Relaxed point defects in Ga3AlO6 (P-1)

Each is one defect in a periodic cell, named by the atoms that it adds and removes. Nearby atoms may have rearranged, and its site needn't be the most stable one. Unless it was free, the lattice is the bulk crystal's, which may come from another functional.

One interstitial Al atom (Al11Ga30O60, charge +3), loosely relaxed in r2SCAN:
101
Lattice="4.5004 7.4543 5.6025 7.4972 -4.6652 5.5853 9.0047 -1.3901 -5.5928" pbc="T T T"
O 7.541 -1.064 -4.305
O 8.957 -2.488 -2.194
O 12.074 -2.492 -1.951
Ga 12.021 0.64 -1.641
Ga 5.938 0.657 -1.619
Ga 8.947 0.721 -1.612
O 10.47 -0.276 -1.351
O 7.463 -0.319 -1.289
O 13.533 -0.337 -1.258
O 4.307 -0.184 -1.35
Ga 11.99 3.871 -1.065
Al 7.506 -2.143 -1.037
Ga 10.454 -2.143 -0.974
Al 13.555 -2.156 -0.921
O 13.564 -4.026 -0.35
O 5.923 2.009 -0.296
O 11.982 2.002 -0.344
O 9.029 2.051 -0.315
Al 3.004 0.005 0.005
O 5.995 -1.983 0.317
O 8.935 -2.022 0.34
O 10.478 4.021 0.323
O 13.588 4.064 0.304
O 14.978 -2.073 0.379
O 12.067 -1.98 0.404
Ga 12.052 -3.901 0.968
Al 14.996 -3.905 1.027
Al 10.498 2.21 0.995
Ga 13.479 2.218 0.978
Al 4.52 2.182 1.095
Ga 7.517 2.203 1.074
O 4.363 0.296 1.272
O 1.695 0.189 1.353
O 10.486 0.375 1.39
O 7.488 0.305 1.457
O 13.536 0.348 1.467
Ga 9.001 -0.69 1.643
Ga 5.907 -0.635 1.644
Ga 10.557 5.351 1.619
Ga 13.567 5.415 1.629
Ga 14.985 -0.777 1.701
Ga 11.992 -0.629 1.667
O 10.429 -3.554 1.936
O 11.965 2.596 2.12
O 15.197 2.701 2.146
O 13.548 -3.558 2.185
O 16.433 -3.545 2.179
O 5.947 2.514 2.19
O 3.067 2.572 2.201
O 9.074 2.59 2.165
O 17.93 -1.183 3.429
O 5.931 -1.132 3.428
O 7.434 4.894 3.401
O 4.559 4.956 3.413
O 10.57 4.951 3.414
Ga 10.543 -2.874 3.522
O 9.204 -1.299 3.453
O 11.803 -1.302 3.451
O 15.039 -1.193 3.473
Ga 7.587 -4.019 3.94
Ga 15.008 2.032 3.935
Ga 9.017 2.107 3.91
Ga 18 2.096 3.948
Ga 12.016 2.179 3.892
Ga 6.014 2.044 3.952
O 13.465 1.055 4.127
O 7.549 1.041 4.217
O 16.516 1.03 4.205
O 10.536 1.124 4.243
Ga 9.017 5.289 4.429
Al 5.986 5.284 4.508
Ga 7.485 -0.85 4.558
Ga 13.522 -0.816 4.611
Al 16.506 -0.804 4.599
Al 10.504 -0.573 4.737
O 6.07 3.427 5.239
O 14.934 3.389 5.187
O 12.023 3.478 5.212
O 7.5 -2.673 5.268
O 8.932 3.412 5.251
O 10.525 -2.767 5.355
O 7.472 5.569 5.835
O 9.066 -0.617 5.933
O 11.93 -0.631 5.949
O 15.024 -0.594 5.935
Al 7.498 3.359 6.448
Al 13.448 3.562 6.51
Ga 10.511 3.648 6.629
Ga 8.983 -2.491 6.759
O 13.471 1.744 6.849
O 7.462 1.665 6.943
O 16.532 1.685 6.947
O 10.449 1.755 6.968
Ga 11.985 0.754 7.233
Ga 14.982 0.766 7.233
Ga 8.983 0.685 7.276
O 8.791 4.086 7.73
Ga 7.427 5.65 7.67
O 12.066 3.928 7.757
O 10.51 2.493 9.73
O 13.644 2.519 9.912

O in place of one Ga atom (Al10Ga29O61, charge +1, atomic moments summing to 1.8 μB), loosely relaxed in r2SCAN:
100
Lattice="4.5004 7.4543 5.6025 7.4972 -4.6652 5.5853 9.0047 -1.3901 -5.5928" pbc="T T T"
O 7.483 -1.047 -4.273
O 12.077 -2.554 -2.173
Ga 6.017 0.677 -1.658
Ga 8.986 0.734 -1.658
Ga 12.018 0.685 -1.658
O 4.49 -0.308 -1.399
O 10.492 -0.292 -1.412
O 7.519 -0.336 -1.344
O 13.503 -0.346 -1.322
Ga 10.51 -2.173 -1.086
Al 7.515 -2.159 -1.027
Al 13.511 -2.184 -1.007
Ga 11.885 3.906 -0.95
O 13.538 -4.01 -0.361
O 5.978 1.993 -0.337
O 11.977 2.025 -0.342
O 9.041 2.05 -0.334
O 6.046 -1.975 0.333
O 8.964 -2.014 0.325
O 12.046 -1.994 0.315
O 14.971 -2.049 0.342
O 13.551 4.055 0.277
O 10.439 4.023 0.4
Ga 12.005 -3.858 1.041
Al 14.994 -3.87 0.992
Al 4.492 2.199 1.009
Al 10.487 2.185 1.032
Ga 13.512 2.183 1.049
Ga 7.504 2.196 1.062
O 1.503 0.267 1.334
O 4.49 0.358 1.319
O 10.51 0.354 1.32
O 7.522 0.314 1.392
O 13.54 0.305 1.387
Ga 3.03 -0.702 1.648
Ga 9.032 -0.693 1.647
Ga 12.008 -0.67 1.631
Ga 15.043 -0.717 1.65
Ga 5.991 -0.643 1.648
Ga 13.472 5.379 1.642
Ga 10.484 5.391 1.681
O 10.44 -3.478 2.132
O 16.445 -3.512 2.135
O 15.096 2.516 2.137
O 13.562 -3.525 2.155
O 3.051 2.539 2.162
O 5.933 2.546 2.155
O 9.063 2.53 2.191
O 11.954 2.532 2.165
O 4.386 4.99 3.349
O 5.93 -1.152 3.41
O 9.06 -1.128 3.429
O 11.938 -1.148 3.401
O 15.062 -1.141 3.437
O 7.416 4.918 3.422
O 10.565 4.923 3.448
O 13.444 4.91 3.41
O 17.902 -1.165 3.472
Ga 7.517 -4.005 3.935
Ga 10.491 -3.952 3.903
Ga 9.013 2.044 3.95
Ga 5.976 2.083 3.925
Ga 15.04 2.091 3.919
Ga 11.986 2.106 3.964
Ga 17.99 2.109 3.951
O 7.481 1.084 4.22
O 13.516 1.115 4.222
O 10.515 1.062 4.344
O 16.516 1.053 4.274
O 19.492 1.099 4.253
Ga 7.489 -0.811 4.522
Ga 13.498 -0.796 4.538
Ga 9.012 5.261 4.537
Al 10.503 -0.797 4.579
Al 16.468 -0.786 4.613
Al 6.085 5.291 4.655
O 7.463 -2.673 5.238
O 10.506 -2.644 5.22
O 14.975 3.425 5.227
O 6.024 3.458 5.198
O 12.021 3.472 5.242
O 9.004 3.377 5.277
O 11.963 -0.75 5.82
O 9.05 -0.63 5.92
O 15.031 -0.614 5.93
O 7.498 5.388 5.959
Ga 9.004 -2.502 6.629
Al 7.535 3.539 6.597
Ga 10.566 3.648 6.635
Al 13.519 3.661 6.566
O 13.555 1.818 6.674
O 7.553 1.698 6.916
O 16.465 1.707 6.988
Ga 14.923 0.71 7.235
Ga 8.99 0.59 7.291
O 10.639 1.569 7.285
O 11.802 0.763 7.585
O 9.004 3.842 7.736
O 12.096 3.904 7.76
O 13.514 2.403 9.778

O in place of one Ga atom (Al10Ga29O61, charge -1), loosely relaxed in r2SCAN:
100
Lattice="4.5004 7.4543 5.6025 7.4972 -4.6652 5.5853 9.0047 -1.3901 -5.5928" pbc="T T T"
O 10.512 -1.095 -4.198
O 7.495 -1.042 -4.241
O 12.054 -2.661 -2.175
Ga 6.071 0.641 -1.665
Ga 9.124 0.653 -1.604
O 4.508 -0.293 -1.403
O 7.549 -0.357 -1.304
O 10.506 -0.402 -1.338
Ga 10.479 -2.178 -1.072
Al 13.444 -2.251 -1.021
Al 7.509 -2.188 -0.982
Ga 11.997 3.799 -1.038
O 13.545 -4.041 -0.352
O 5.98 2.006 -0.383
O 9.029 2.06 -0.348
O 11.95 2.123 -0.19
O 12.076 -2.023 0.332
O 14.942 -2.034 0.329
O 8.915 -2.069 0.402
O 6.03 -2.011 0.356
O 10.391 4.063 0.377
O 13.594 4.102 0.356
Al 4.593 2.155 0.923
Al 14.994 -3.875 1.014
Ga 7.552 2.197 1.029
Al 10.515 2.212 0.997
Ga 13.441 2.217 1.035
Ga 11.997 -3.855 1.064
O 4.506 0.323 1.255
O 13.51 0.3 1.304
O 7.506 0.309 1.409
O 10.457 0.374 1.383
Ga 15.009 -0.694 1.637
Ga 11.966 -0.636 1.583
Ga 3.022 -0.699 1.681
Ga 5.988 -0.676 1.66
Ga 9.011 -0.713 1.669
Ga 10.512 5.36 1.68
Ga 13.483 5.377 1.698
O 15.034 2.513 2.149
O 5.978 2.559 2.095
O 10.43 -3.499 2.169
O 13.57 -3.518 2.164
O 16.435 -3.521 2.18
O 3.218 2.393 2.196
O 9.061 2.558 2.184
O 11.911 2.581 2.225
O 5.906 -1.152 3.429
O 11.92 -1.111 3.39
O 15.058 -1.114 3.418
O 17.921 -1.116 3.426
O 13.402 4.837 3.442
O 7.436 4.936 3.434
O 4.584 4.96 3.444
O 9.042 -1.133 3.471
O 10.559 4.94 3.468
O 3.569 2.225 3.596
Ga 10.498 -3.942 3.949
O 4.509 0.99 3.947
Ga 8.978 2.065 3.945
Ga 14.989 2.109 3.935
Ga 5.937 2.187 3.89
Ga 7.498 -4.024 3.971
Ga 11.949 2.112 3.974
Ga 17.974 2.07 3.951
O 7.435 1.106 4.206
O 13.471 1.107 4.205
O 19.48 1.06 4.237
O 10.472 1.049 4.313
O 16.471 1.065 4.268
Ga 7.466 -0.79 4.545
Ga 13.492 -0.785 4.496
Al 10.504 -0.784 4.598
Al 16.498 -0.78 4.593
Al 6.007 5.292 4.617
Ga 8.992 5.269 4.557
O 6.038 3.457 5.226
O 7.445 -2.661 5.266
O 10.545 -2.611 5.28
O 8.95 3.401 5.26
O 12.014 3.436 5.284
O 14.949 3.416 5.277
O 11.964 -0.655 5.938
O 15.019 -0.596 5.914
O 9.059 -0.645 5.991
O 7.473 5.413 5.965
Al 7.472 3.579 6.592
Al 13.48 3.589 6.624
Ga 8.961 -2.504 6.685
Ga 10.498 3.583 6.666
O 7.486 1.737 6.893
O 13.495 1.75 6.916
O 10.513 1.691 6.985
O 16.502 1.718 6.999
Ga 12.027 0.688 7.246
Ga 14.987 0.72 7.242
Ga 8.979 0.736 7.26
O 8.926 3.895 7.756
O 12.047 3.912 7.806
O 13.528 2.463 9.883

O in place of one Ga atom (Al10Ga29O61, charge -3), loosely relaxed in r2SCAN:
100
Lattice="4.5004 7.4543 5.6025 7.4972 -4.6652 5.5853 9.0047 -1.3901 -5.5928" pbc="T T T"
O 10.521 -1.108 -4.151
O 7.508 -0.999 -4.211
O 12.047 -2.583 -2.179
Ga 8.973 0.788 -1.789
Ga 6.04 0.649 -1.705
Ga 11.901 0.698 -1.694
O 7.536 -0.37 -1.368
O 4.522 -0.35 -1.395
O 10.409 -0.322 -1.404
O 13.409 -0.347 -1.379
Ga 10.47 -2.211 -1.104
Al 7.501 -2.205 -0.993
Al 13.48 -2.188 -1.043
Ga 12.015 3.883 -1.036
O 13.476 -4.019 -0.373
O 6.026 1.996 -0.402
O 11.947 2.015 -0.354
O 9.055 2.066 -0.368
O 6.032 -2.059 0.342
O 8.93 -2.086 0.332
O 11.978 -1.998 0.295
O 14.851 -2.009 0.266
O 10.459 4.031 0.433
O 13.552 4.036 0.365
Al 4.532 2.162 0.844
Ga 11.974 -3.869 1.016
Al 15.009 -3.818 0.952
Ga 7.535 2.182 1.031
Al 10.486 2.197 0.996
Ga 13.524 2.162 1.035
O 4.475 0.344 1.282
O 7.5 0.278 1.304
O 10.495 0.352 1.258
O 13.554 0.275 1.358
Ga 2.976 -0.708 1.622
Ga 5.966 -0.686 1.615
Ga 9.021 -0.708 1.583
Ga 12 -0.656 1.596
Ga 15.063 -0.817 1.672
Ga 10.545 5.383 1.695
Ga 13.526 5.425 1.659
O 10.416 -3.574 2.144
O 13.482 -3.505 2.126
O 5.962 2.517 2.083
O 11.955 2.516 2.121
O 15.097 2.469 2.147
O 16.095 -3.112 2.222
O 9.065 2.476 2.191
O 3.562 2.819 2.287
O 2.038 3.006 2.274
O 9.055 -1.228 3.317
O 5.888 -1.137 3.368
O 11.946 -1.11 3.352
O 13.399 4.839 3.424
O 7.449 4.892 3.449
O 15.039 -0.988 3.497
O 17.907 -0.914 3.531
O 10.571 4.874 3.461
O 4.611 4.976 3.483
Ga 5.894 2.084 3.873
Ga 11.972 2.126 3.906
Ga 15.017 2.072 3.928
Ga 7.548 -3.974 3.996
Ga 10.518 -3.951 3.956
Ga 8.977 1.937 3.975
Ga 18.007 2.069 3.954
O 7.391 1.054 4.082
O 10.547 1.024 4.159
O 13.479 1.137 4.196
O 19.526 1.1 4.284
O 16.497 1.111 4.377
Ga 7.509 -0.856 4.528
Al 10.459 -0.84 4.543
Ga 13.458 -0.763 4.506
Al 16.488 -0.733 4.646
Ga 9.007 5.208 4.571
Al 6.033 5.264 4.633
O 10.726 -2.588 5.131
O 7.259 -2.63 5.17
O 6.035 3.394 5.221
O 8.962 3.313 5.259
O 12.008 3.401 5.265
O 14.928 3.39 5.253
O 9.017 -0.405 5.613
O 12.03 -0.622 5.865
O 15.061 -0.601 5.971
O 7.493 5.341 5.953
Al 7.518 3.442 6.598
Al 13.474 3.546 6.613
Ga 10.491 3.446 6.675
O 7.539 1.608 6.926
O 13.488 1.707 6.916
O 10.469 1.549 7.019
O 16.513 1.699 7.031
Ga 8.987 0.331 7.283
Ga 12.02 0.618 7.26
Ga 14.99 0.719 7.273
O 8.941 3.846 7.754
O 12.044 3.835 7.778
O 13.547 2.439 9.89

O in place of one Ga atom (Al10Ga29O61, charge -5), loosely relaxed in r2SCAN:
100
Lattice="4.5004 7.4543 5.6025 7.4972 -4.6652 5.5853 9.0047 -1.3901 -5.5928" pbc="T T T"
O 7.451 -0.979 -4.168
O 10.49 -1.038 -4.16
O 10.474 1.961 -2.688
O 12.012 -2.6 -2.247
Ga 11.867 0.907 -1.983
Ga 9.085 0.941 -1.936
Ga 6.142 0.67 -1.818
O 10.456 -0.284 -1.468
O 13.335 -0.307 -1.486
O 4.618 -0.354 -1.386
O 7.615 -0.345 -1.404
Al 13.436 -2.179 -1.136
Ga 10.463 -2.136 -1.14
Al 7.52 -2.173 -0.983
Ga 12.075 3.924 -0.959
O 13.439 -4.087 -0.461
O 6.085 1.994 -0.474
O 9.085 2.126 -0.363
O 11.996 2.048 -0.35
O 11.948 -2.021 0.213
O 14.775 -2.009 0.161
O 8.916 -2.103 0.337
O 6.042 -2.077 0.357
O 13.62 4.034 0.445
O 10.492 4.043 0.494
Al 14.836 -3.841 0.841
Al 4.597 2.195 0.831
Ga 11.883 -3.942 0.898
Ga 13.542 2.093 1.01
Ga 7.622 2.16 0.969
Al 10.534 2.178 0.974
O 10.504 0.329 1.234
O 13.601 0.198 1.343
O 7.532 0.257 1.286
O 4.484 0.372 1.266
Ga 12.021 -0.69 1.517
Ga 5.974 -0.669 1.583
Ga 9.038 -0.735 1.587
Ga 2.956 -0.649 1.586
Ga 15.087 -0.998 1.699
Ga 10.502 5.387 1.75
Ga 13.499 5.47 1.668
O 13.282 -3.522 2.04
O 6.129 2.487 2.042
O 10.367 -3.618 2.112
O 15.124 2.387 2.125
O 11.982 2.462 2.129
O 15.608 -3.038 2.245
O 9.124 2.459 2.188
O 3.78 3.024 2.181
O 9.049 -1.23 3.336
O 5.886 -1.125 3.327
O 11.946 -1.108 3.287
O 13.395 4.838 3.416
O 15.104 -0.857 3.534
O 10.589 4.847 3.496
O 7.474 4.882 3.493
O 17.966 -0.391 3.609
O 4.659 5.041 3.581
Ga 5.855 2.068 3.818
Ga 10.619 -3.973 3.908
Ga 18.038 1.799 3.934
Ga 11.942 2.091 3.92
Ga 14.993 2.075 3.906
Ga 7.648 -3.932 4.031
Ga 8.96 1.941 3.953
O 7.386 1.048 4.105
O 10.51 1.001 4.179
O 13.464 1.143 4.182
Ga 13.475 -0.765 4.447
O 19.679 1.15 4.459
Al 10.473 -0.864 4.559
Ga 7.506 -0.836 4.566
O 16.416 1.198 4.57
Ga 9.032 5.211 4.611
Al 16.508 -0.653 4.722
Al 6.079 5.27 4.688
O 10.774 -2.614 5.094
O 7.252 -2.6 5.202
O 6.063 3.361 5.215
O 14.864 3.396 5.224
O 8.967 3.283 5.271
O 11.993 3.374 5.279
O 12.085 -0.627 5.741
O 9.047 -0.509 5.702
O 15.085 -0.601 5.998
O 7.521 5.344 5.983
Al 7.531 3.336 6.598
Al 13.432 3.475 6.611
Ga 10.51 3.353 6.7
O 7.538 1.492 6.915
O 13.404 1.618 6.947
O 10.502 1.45 7.039
O 16.456 1.669 7.119
Ga 11.957 0.348 7.337
Ga 14.929 0.685 7.306
Ga 8.998 0.264 7.4
O 8.952 3.722 7.762
O 12.041 3.814 7.8
O 13.636 2.458 9.931

O in place of one Ga atom (Al10Ga29O61, charge +2, atomic moments summing to 0.9 μB), loosely relaxed in r2SCAN:
100
Lattice="4.5004 7.4543 5.6025 7.4972 -4.6652 5.5853 9.0047 -1.3901 -5.5928" pbc="T T T"
O 7.495 -1.047 -4.287
O 12.084 -2.553 -2.164
Ga 6.014 0.677 -1.663
Ga 8.989 0.741 -1.662
Ga 12.021 0.68 -1.661
O 4.488 -0.31 -1.398
O 10.493 -0.287 -1.412
O 7.52 -0.327 -1.347
O 13.511 -0.343 -1.314
Ga 10.515 -2.166 -1.091
Al 13.515 -2.185 -1.004
Al 7.526 -2.147 -1.036
Ga 11.872 3.914 -0.919
O 13.542 -4.012 -0.359
O 5.957 2.005 -0.343
O 11.991 2.03 -0.348
O 9.037 2.055 -0.331
O 6.052 -1.959 0.325
O 8.963 -2.002 0.321
O 12.048 -1.991 0.326
O 14.973 -2.05 0.335
O 13.563 4.06 0.252
O 10.442 4.027 0.407
Ga 12.006 -3.86 1.034
Al 14.995 -3.868 0.992
Al 4.491 2.152 1.019
Al 10.481 2.188 1.037
Ga 13.515 2.184 1.041
Ga 7.504 2.202 1.064
O 1.517 0.266 1.33
O 4.49 0.347 1.317
O 10.509 0.364 1.322
O 7.513 0.327 1.385
O 13.533 0.315 1.426
Ga 9.024 -0.673 1.631
Ga 11.998 -0.666 1.629
Ga 15.032 -0.719 1.635
Ga 13.485 5.382 1.633
Ga 3.032 -0.708 1.666
Ga 5.994 -0.642 1.653
Ga 10.503 5.396 1.69
O 10.426 -3.504 2.131
O 16.451 -3.502 2.13
O 15.09 2.514 2.149
O 13.561 -3.516 2.155
O 3.059 2.536 2.156
O 5.923 2.549 2.15
O 9.061 2.548 2.194
O 11.962 2.532 2.166
O 4.324 4.95 3.246
O 5.929 -1.162 3.406
O 9.051 -1.135 3.41
O 11.937 -1.117 3.414
O 15.064 -1.129 3.429
O 7.425 4.913 3.436
O 13.448 4.913 3.402
O 17.901 -1.17 3.483
O 10.577 4.918 3.452
Ga 7.517 -4.004 3.93
Ga 10.482 -3.967 3.905
Ga 5.984 2.086 3.923
Ga 15.038 2.108 3.939
Ga 9.012 2.052 3.954
Ga 11.976 2.114 3.962
Ga 17.991 2.108 3.955
O 7.485 1.081 4.211
O 19.497 1.082 4.216
O 10.512 1.059 4.341
O 16.512 1.054 4.275
O 13.509 1.147 4.37
Ga 7.479 -0.816 4.51
Al 10.463 -0.796 4.548
Ga 13.522 -0.799 4.51
Ga 9.029 5.264 4.541
Al 16.469 -0.783 4.616
Al 6.139 5.293 4.712
O 7.468 -2.675 5.232
O 10.51 -2.643 5.209
O 6.031 3.458 5.203
O 14.981 3.454 5.226
O 9.011 3.38 5.284
O 12.023 3.471 5.251
O 11.952 -0.778 5.804
O 9.05 -0.633 5.91
O 15.027 -0.614 5.926
O 7.514 5.383 5.98
Al 13.517 3.682 6.544
Ga 9.003 -2.505 6.624
Al 7.542 3.53 6.61
Ga 10.56 3.689 6.628
O 13.596 1.843 6.757
O 7.543 1.695 6.915
O 16.483 1.703 6.992
Ga 14.965 0.685 7.245
Ga 8.94 0.558 7.302
O 10.621 1.515 7.253
O 11.739 0.713 7.542
O 9.008 3.84 7.74
O 12.089 3.898 7.752
O 13.504 2.38 9.775

O in place of one Ga atom (Al10Ga29O61, charge -2, atomic moments summing to 0.9 μB), loosely relaxed in r2SCAN:
100
Lattice="4.5004 7.4543 5.6025 7.4972 -4.6652 5.5853 9.0047 -1.3901 -5.5928" pbc="T T T"
O 7.518 -1.061 -4.234
O 10.552 -1.074 -4.155
O 12.089 -2.686 -2.154
Ga 6.089 0.623 -1.645
Ga 9.164 0.642 -1.589
O 4.52 -0.294 -1.353
O 7.574 -0.364 -1.296
O 10.522 -0.419 -1.252
Ga 10.523 -2.195 -1.059
O 13.602 -0.536 -1.141
Ga 11.994 3.796 -1.051
Al 13.511 -2.258 -1.002
Al 7.529 -2.19 -0.974
O 5.976 2.011 -0.398
O 13.562 -4.056 -0.329
O 9.031 2.063 -0.349
O 11.953 2.152 -0.159
O 8.909 -2.084 0.419
O 12.057 -2.082 0.377
O 15.028 -2.12 0.399
O 6.027 -2.006 0.369
O 10.375 4.076 0.367
O 13.615 4.126 0.359
Al 4.592 2.185 0.876
Al 15.027 -3.899 1.042
Ga 7.53 2.213 1.049
Al 10.517 2.239 1.003
Ga 13.441 2.231 1.024
Ga 12.008 -3.876 1.082
O 4.502 0.371 1.347
O 7.498 0.316 1.387
O 10.456 0.402 1.388
Ga 11.965 -0.623 1.518
O 13.503 0.348 1.462
Ga 9.011 -0.7 1.649
Ga 14.992 -0.701 1.598
Ga 3.041 -0.71 1.71
Ga 5.987 -0.675 1.686
Ga 10.53 5.351 1.684
Ga 13.52 5.381 1.712
O 3.163 2.647 1.999
O 15.042 2.534 2.145
O 5.939 2.564 2.096
O 13.587 -3.561 2.182
O 16.476 -3.558 2.199
O 10.429 -3.549 2.17
O 9.048 2.585 2.179
O 11.903 2.631 2.239
O 11.909 -1.11 3.345
O 3.457 2.475 3.345
O 5.956 -1.275 3.414
O 9.035 -1.143 3.44
O 15.06 -1.114 3.401
O 17.913 -1.115 3.415
O 4.58 4.981 3.431
O 7.445 4.956 3.434
O 13.43 4.839 3.454
O 10.57 4.955 3.478
Ga 10.501 -3.968 3.944
Ga 5.712 2.111 3.893
Ga 8.921 2.059 3.934
Ga 14.983 2.106 3.921
Ga 17.971 2.084 3.947
Ga 7.499 -4.035 3.966
Ga 11.93 2.113 3.967
O 7.388 1.109 4.151
O 13.462 1.124 4.217
O 19.472 1.057 4.229
O 10.447 1.058 4.282
O 16.469 1.067 4.264
Ga 13.478 -0.775 4.439
Ga 7.461 -0.767 4.534
Al 10.5 -0.777 4.543
Al 16.486 -0.781 4.586
Al 6.007 5.274 4.614
Ga 8.998 5.261 4.566
O 10.56 -2.609 5.222
O 6.019 3.456 5.207
O 7.477 -2.693 5.269
O 8.942 3.397 5.251
O 12.006 3.435 5.284
O 14.941 3.396 5.278
O 9.036 -0.622 5.932
O 11.984 -0.626 5.864
O 15.014 -0.595 5.903
O 7.483 5.421 5.97
Ga 8.959 -2.489 6.626
Al 7.46 3.575 6.568
Al 13.484 3.572 6.622
Ga 10.495 3.576 6.662
O 7.473 1.736 6.874
O 13.493 1.735 6.916
O 10.504 1.674 6.969
O 16.511 1.704 7.013
Ga 8.962 0.723 7.237
Ga 12.023 0.669 7.223
Ga 14.987 0.709 7.233
O 8.919 3.871 7.745
O 12.049 3.871 7.799
O 13.529 2.451 9.899

O in place of one Ga atom (Al10Ga29O61, charge -4, atomic moments summing to 0.9 μB), loosely relaxed in r2SCAN:
100
Lattice="4.5004 7.4543 5.6025 7.4972 -4.6652 5.5853 9.0047 -1.3901 -5.5928" pbc="T T T"
O 7.49 -0.992 -4.196
O 10.508 -1.087 -4.123
O 10.489 1.656 -3.06
O 12.036 -2.613 -2.203
Ga 9.078 0.846 -1.872
Ga 11.867 0.802 -1.894
Ga 6.107 0.652 -1.743
O 7.605 -0.359 -1.397
O 4.58 -0.349 -1.379
O 10.453 -0.331 -1.385
O 13.359 -0.327 -1.447
Ga 10.47 -2.195 -1.109
Al 13.457 -2.167 -1.086
Al 7.516 -2.191 -0.981
Ga 12.051 3.904 -0.998
O 13.463 -4.034 -0.406
O 6.062 2 -0.437
O 11.96 2.024 -0.375
O 9.083 2.095 -0.392
O 14.814 -2 0.209
O 8.924 -2.106 0.344
O 11.968 -2.02 0.268
O 6.041 -2.062 0.351
O 13.583 4.034 0.408
O 10.481 4.041 0.462
Al 14.908 -3.834 0.884
Al 4.548 2.204 0.872
Ga 11.922 -3.899 0.977
Ga 13.532 2.126 1.01
Ga 7.582 2.174 0.98
Al 10.515 2.188 0.971
O 13.574 0.239 1.337
O 7.514 0.27 1.285
O 10.492 0.346 1.256
O 4.473 0.37 1.291
Ga 12.005 -0.663 1.548
Ga 2.973 -0.689 1.616
Ga 5.968 -0.67 1.601
Ga 9.026 -0.721 1.582
Ga 15.075 -0.891 1.68
Ga 10.528 5.386 1.722
Ga 13.514 5.432 1.676
O 10.391 -3.602 2.142
O 13.39 -3.527 2.091
O 15.111 2.422 2.133
O 6.062 2.516 2.056
O 11.97 2.484 2.116
O 9.094 2.468 2.174
O 15.755 -3.033 2.27
O 3.691 2.998 2.264
O 9.049 -1.229 3.324
O 5.886 -1.136 3.348
O 11.946 -1.105 3.314
O 13.399 4.822 3.429
O 15.07 -0.884 3.514
O 7.472 4.899 3.474
O 10.587 4.866 3.479
O 4.653 5.048 3.547
O 17.953 -0.723 3.565
Ga 5.864 2.078 3.838
Ga 18.035 2.011 3.946
Ga 11.957 2.111 3.909
Ga 15.012 2.064 3.916
Ga 7.602 -3.958 4.018
Ga 10.578 -3.955 3.95
Ga 8.964 1.943 3.95
O 7.385 1.053 4.089
O 10.525 1.018 4.163
O 13.471 1.147 4.193
O 19.585 1.131 4.35
O 16.493 1.157 4.443
Ga 7.508 -0.845 4.543
Al 10.47 -0.847 4.544
Ga 13.467 -0.761 4.474
Ga 9.028 5.209 4.597
Al 16.513 -0.688 4.672
Al 6.069 5.275 4.666
O 10.754 -2.59 5.124
O 7.256 -2.616 5.194
O 6.05 3.379 5.212
O 14.904 3.38 5.249
O 8.967 3.298 5.26
O 11.999 3.387 5.274
O 9.038 -0.462 5.65
O 12.07 -0.62 5.801
O 15.091 -0.596 5.975
O 7.51 5.34 5.974
Al 7.526 3.384 6.596
Al 13.453 3.5 6.62
Ga 10.507 3.387 6.685
O 7.547 1.547 6.914
O 13.447 1.655 6.937
O 10.484 1.491 7.024
O 16.489 1.684 7.062
Ga 8.995 0.27 7.336
Ga 11.986 0.475 7.31
Ga 14.965 0.697 7.287
O 8.952 3.785 7.749
O 12.043 3.819 7.793
O 13.601 2.461 9.939

O in place of one Al atom (Al9Ga30O61, charge +1), loosely relaxed in r2SCAN:
100
Lattice="4.5004 7.4543 5.6025 7.4972 -4.6652 5.5853 9.0047 -1.3901 -5.5928" pbc="T T T"
O 7.468 -1.022 -4.246
O 12.062 -2.544 -2.165
Ga 6.008 0.648 -1.652
Ga 12.012 0.672 -1.653
Ga 8.976 0.714 -1.647
O 4.463 -0.333 -1.421
O 10.485 -0.303 -1.407
O 7.508 -0.352 -1.316
O 13.494 -0.365 -1.325
Ga 10.499 -2.195 -1.082
Al 7.522 -2.183 -0.994
Al 13.497 -2.197 -1.007
Ga 11.926 3.93 -0.846
O 11.951 2.016 -0.36
O 13.531 -4.019 -0.345
O 5.959 1.99 -0.349
O 9.032 2.051 -0.341
O 8.969 -2.028 0.341
O 12.038 -1.987 0.322
O 6.096 -1.992 0.384
O 14.952 -2.036 0.352
O 10.396 4.027 0.413
O 13.323 4.047 0.421
Al 14.988 -3.854 1.017
Ga 12.01 -3.826 1.049
Al 4.498 2.176 1
Al 10.472 2.182 1.027
Ga 13.525 2.243 1.029
Ga 7.5 2.175 1.056
O 4.488 0.358 1.317
O 10.47 0.352 1.313
O 1.509 0.309 1.391
O 7.513 0.302 1.399
O 13.51 0.337 1.415
Ga 3.016 -0.731 1.633
Ga 15.019 -0.684 1.627
Ga 11.983 -0.647 1.621
Ga 13.472 5.392 1.648
Ga 9.014 -0.717 1.666
Ga 5.978 -0.65 1.685
Ga 10.519 5.357 1.728
O 10.446 -3.483 2.139
O 7.575 -3.499 2.173
O 13.553 -3.501 2.177
O 16.44 -3.499 2.16
O 5.937 2.509 2.164
O 11.912 2.507 2.161
O 3.086 2.581 2.178
O 9.034 2.554 2.192
O 15.074 2.585 2.171
O 4.816 4.808 3.286
O 7.174 4.792 3.255
O 5.932 -1.155 3.437
O 9.062 -1.157 3.446
O 11.926 -1.145 3.39
O 15.08 -1.144 3.41
O 13.43 4.918 3.428
O 17.979 -1.116 3.469
O 10.526 4.923 3.504
Ga 7.513 -3.953 3.943
Ga 10.493 -3.913 3.917
Ga 11.993 2.117 3.931
Ga 15.019 2.087 3.92
Ga 5.985 2.041 3.95
Ga 9.032 2.05 3.958
Ga 17.988 2.085 3.968
O 6.013 5.109 3.968
O 7.51 1.061 4.208
O 10.531 1.04 4.303
O 16.495 1.05 4.316
O 13.499 1.093 4.26
Ga 13.497 -0.838 4.453
Ga 7.494 -0.809 4.553
Al 10.502 -0.8 4.572
Al 16.499 -0.8 4.581
Ga 9.068 5.312 4.752
O 10.556 -2.602 5.243
O 8.98 3.393 5.245
O 7.445 -2.645 5.275
O 6.051 3.276 5.334
O 12.044 3.439 5.26
O 14.964 3.399 5.264
O 11.991 -0.672 5.899
O 9.053 -0.603 5.948
O 15.015 -0.634 5.891
O 7.68 5.369 6.03
Al 7.502 3.605 6.594
Al 13.502 3.653 6.595
Ga 9.006 -2.454 6.66
Ga 10.519 3.597 6.687
O 7.509 1.747 6.946
O 13.494 1.822 6.946
Ga 12.043 0.743 7.018
Ga 14.977 0.795 7.002
O 10.526 1.69 7.032
O 16.506 1.718 7.046
Ga 8.986 0.709 7.28
O 8.965 3.868 7.779
O 10.517 2.467 9.789
O 13.518 2.572 9.986
